Relaxed structures: I4/mmm Ca2ZnN2(001) on P63mc ZnO(10-10)

4 cells of Ca2ZnN2(001) on 3 of ZnO(10-10), with [1-10] along [0001]; the film is strained by +3.2% and −3.8% in the plane and +0.3% along its normal. The learned potential PET-MAD placed the film on the substrate, for up to three pairs of terminations. DFT then relaxed up to 6 Å on each side of the interface, with the rest of the substrate held and the rest of the film rigid, and the same atoms of each slab alone.

The interface (32 Ca, 32 N, 48 O and 64 Zn atoms), relaxed in r2SCAN+rVV10:
176
Lattice="0 5.2019 0 -9.6961 0 0 0 0 60.48" pbc="T T F"
O -8.083 3.217 7.461
O -4.851 3.217 7.461
O -1.619 3.217 7.461
Zn -8.087 5.027 7.785
Zn -4.855 5.027 7.785
Zn -1.623 5.027 7.785
Zn -6.467 2.608 8.263
Zn -3.235 2.608 8.263
Zn -0.003 2.608 8.263
O -6.471 0.644 8.39
O -3.239 0.644 8.39
O -0.007 0.644 8.39
O -6.465 3.235 10.22
O -3.233 3.235 10.22
O -0.001 3.235 10.22
Zn -6.465 5.194 10.292
Zn -3.233 5.194 10.292
Zn -0.001 5.194 10.292
Zn -8.081 2.624 11.137
Zn -4.849 2.624 11.137
Zn -1.617 2.624 11.137
O -8.081 0.644 11.169
O -4.849 0.644 11.169
O -1.617 0.644 11.169
Zn -8.08 0.002 13.023
Zn -4.848 0.002 13.023
Zn -1.616 0.002 13.023
O -8.08 3.228 13.023
O -4.848 3.228 13.023
O -1.616 3.228 13.023
O -6.464 0.627 13.956
O -3.232 0.627 13.956
O 0 0.627 13.956
Zn -6.464 2.603 13.956
Zn -3.232 2.603 13.956
Zn 0 2.603 13.956
Zn -6.464 0.002 15.822
Zn -3.232 0.002 15.822
Zn 0 0.002 15.822
O -6.464 3.228 15.822
O -3.232 3.228 15.822
O 0 3.228 15.822
O -8.08 0.627 16.755
O -4.848 0.627 16.755
O -1.616 0.627 16.755
Zn -8.08 2.603 16.755
Zn -4.848 2.603 16.755
Zn -1.616 2.603 16.755
Zn -8.08 0.002 18.621
Zn -4.848 0.002 18.621
Zn -1.616 0.002 18.621
O -8.08 3.228 18.621
O -4.848 3.228 18.621
O -1.616 3.228 18.621
O -6.464 0.627 19.554
O -3.232 0.627 19.554
O 0 0.627 19.554
Zn -6.464 2.603 19.554
Zn -3.232 2.603 19.554
Zn 0 2.603 19.554
Zn -6.464 0.002 21.42
Zn -3.232 0.002 21.42
Zn 0 0.002 21.42
O -6.464 3.228 21.42
O -3.232 3.228 21.42
O 0 3.228 21.42
O -8.08 0.627 22.353
O -4.848 0.627 22.353
O -1.616 0.627 22.353
Zn -8.08 2.603 22.353
Zn -4.848 2.603 22.353
Zn -1.616 2.603 22.353
Zn -4.756 0 24.228
Zn -1.71 0 24.228
O -8.082 3.21 24.238
O -4.705 3.224 24.229
O -1.761 3.224 24.23
Zn -8.082 5.188 24.185
O -6.447 0.636 25.02
O -0.02 0.636 25.022
Zn -6.344 2.586 24.965
Zn -0.123 2.586 24.966
O -3.233 0.591 25.294
Zn -3.234 2.565 25.448
Zn -9.678 0.047 26.895
Zn -6.486 0.047 26.892
O -6.364 3.28 26.851
O -0.104 3.28 26.853
Zn -8.082 2.572 27.008
Zn -3.234 5.097 27.247
O -3.235 3.072 27.413
O -8.081 0.836 27.721
O -4.934 0.536 27.88
O -1.534 0.536 27.881
Zn -5.097 2.473 28.15
Zn -1.374 2.473 28.151
Ca -8.086 2.249 29.938
Ca -5.626 5.116 29.967
Ca -0.85 5.116 29.969
N -5.652 2.574 30.084
N -0.824 2.574 30.086
Ca -3.238 2.52 30.269
N -8.086 5.119 30.524
N -3.238 5.122 30.549
Zn -5.692 2.561 31.961
Zn -0.785 2.561 31.962
Zn -8.087 5.069 32.298
Zn -3.239 5.107 32.323
N -5.664 2.511 33.786
N -0.814 2.511 33.787
N -8.087 5.097 34.116
N -3.239 5.112 34.13
Ca -8.087 2.503 34.179
Ca -3.239 2.506 34.202
Ca -5.668 5.113 34.176
Ca -0.81 5.113 34.177
Ca -5.663 2.507 36.388
Ca -0.815 2.507 36.388
Ca -8.087 5.108 36.388
Ca -3.239 5.108 36.388
N -8.088 2.506 36.606
N -3.239 2.506 36.606
N -5.663 5.107 36.606
N -0.815 5.107 36.606
Zn -8.088 2.506 38.431
Zn -3.24 2.506 38.431
Zn -5.664 5.107 38.431
Zn -0.816 5.107 38.431
N -8.087 2.507 40.256
N -3.239 2.507 40.256
N -5.663 5.108 40.256
N -0.815 5.108 40.256
Ca -5.663 2.508 40.473
Ca -0.815 2.508 40.473
Ca -8.087 5.109 40.473
Ca -3.239 5.109 40.473
Ca -8.087 2.507 42.673
Ca -3.239 2.507 42.673
Ca -5.663 5.108 42.673
Ca -0.815 5.108 42.673
N -5.663 2.506 42.891
N -0.815 2.506 42.891
N -8.088 5.107 42.891
N -3.239 5.107 42.891
Zn -5.664 2.506 44.716
Zn -0.816 2.506 44.716
Zn -8.088 5.107 44.716
Zn -3.24 5.107 44.716
N -5.663 2.507 46.541
N -0.815 2.507 46.541
N -8.087 5.108 46.541
N -3.239 5.108 46.541
Ca -8.087 2.508 46.758
Ca -3.239 2.508 46.758
Ca -5.663 5.109 46.758
Ca -0.815 5.109 46.758
Ca -5.662 2.507 48.93
Ca -0.814 2.507 48.93
Ca -8.086 5.109 48.93
Ca -3.238 5.109 48.93
N -8.086 2.503 49.141
N -3.239 2.503 49.141
N -5.662 5.104 49.141
N -0.814 5.104 49.141
Zn -8.086 2.51 50.961
Zn -3.237 2.51 50.961
Zn -5.662 5.111 50.961
Zn -0.813 5.111 50.961
N -8.085 2.513 52.788
N -3.237 2.513 52.788
N -5.662 5.114 52.788
N -0.813 5.114 52.788
Ca -5.66 2.514 53.042
Ca -0.812 2.514 53.042
Ca -8.084 5.115 53.042
Ca -3.236 5.115 53.042

The strained slab of I4/mmm Ca2ZnN2(001) alone (32 Ca, 32 N and 16 Zn atoms), relaxed in r2SCAN+rVV10:
80
Lattice="0 5.2019 0 -9.6961 0 0 0 0 36" pbc="T T F"
Ca -8.091 2.501 6.548
Ca -3.243 2.5 6.547
Ca -5.667 5.101 6.548
Ca -0.819 5.102 6.548
N -5.667 2.499 6.774
N -0.819 2.498 6.774
N -8.091 5.099 6.774
N -3.243 5.1 6.773
Zn -5.667 2.498 8.6
Zn -0.819 2.499 8.6
Zn -8.091 5.099 8.6
Zn -3.243 5.1 8.599
N -5.667 2.497 10.421
N -0.819 2.497 10.421
N -8.091 5.099 10.421
N -3.243 5.098 10.42
Ca -8.091 2.498 10.642
Ca -3.243 2.498 10.642
Ca -5.667 5.099 10.642
Ca -0.819 5.099 10.642
Ca -5.667 2.498 12.816
Ca -0.819 2.498 12.816
Ca -8.091 5.099 12.816
Ca -3.243 5.099 12.816
N -8.091 2.497 13.034
N -3.243 2.497 13.034
N -5.667 5.098 13.034
N -0.819 5.098 13.034
Zn -8.092 2.498 14.859
Zn -3.244 2.498 14.859
Zn -5.668 5.098 14.859
Zn -0.82 5.098 14.859
N -8.091 2.498 16.684
N -3.243 2.498 16.684
N -5.667 5.099 16.684
N -0.819 5.099 16.684
Ca -5.667 2.499 16.901
Ca -0.819 2.499 16.901
Ca -8.091 5.1 16.901
Ca -3.243 5.1 16.901
Ca -8.091 2.498 19.101
Ca -3.243 2.498 19.101
Ca -5.667 5.099 19.101
Ca -0.819 5.099 19.101
N -5.667 2.497 19.319
N -0.819 2.497 19.319
N -8.091 5.098 19.319
N -3.243 5.098 19.319
Zn -5.668 2.498 21.144
Zn -0.82 2.498 21.144
Zn -8.092 5.098 21.144
Zn -3.244 5.098 21.144
N -5.667 2.498 22.969
N -0.819 2.498 22.969
N -8.091 5.099 22.969
N -3.243 5.099 22.969
Ca -8.091 2.499 23.186
Ca -3.243 2.499 23.186
Ca -5.667 5.1 23.186
Ca -0.819 5.1 23.186
Ca -5.666 2.499 25.358
Ca -0.818 2.499 25.358
Ca -8.09 5.1 25.358
Ca -3.242 5.1 25.358
N -8.091 2.494 25.569
N -3.242 2.494 25.569
N -5.666 5.095 25.569
N -0.818 5.095 25.569
Zn -8.09 2.501 27.389
Zn -3.241 2.501 27.389
Zn -5.665 5.102 27.389
Zn -0.817 5.102 27.389
N -8.089 2.504 29.216
N -3.241 2.504 29.216
N -5.665 5.105 29.216
N -0.817 5.105 29.216
Ca -5.664 2.506 29.47
Ca -0.816 2.506 29.47
Ca -8.088 5.107 29.47
Ca -3.24 5.107 29.47
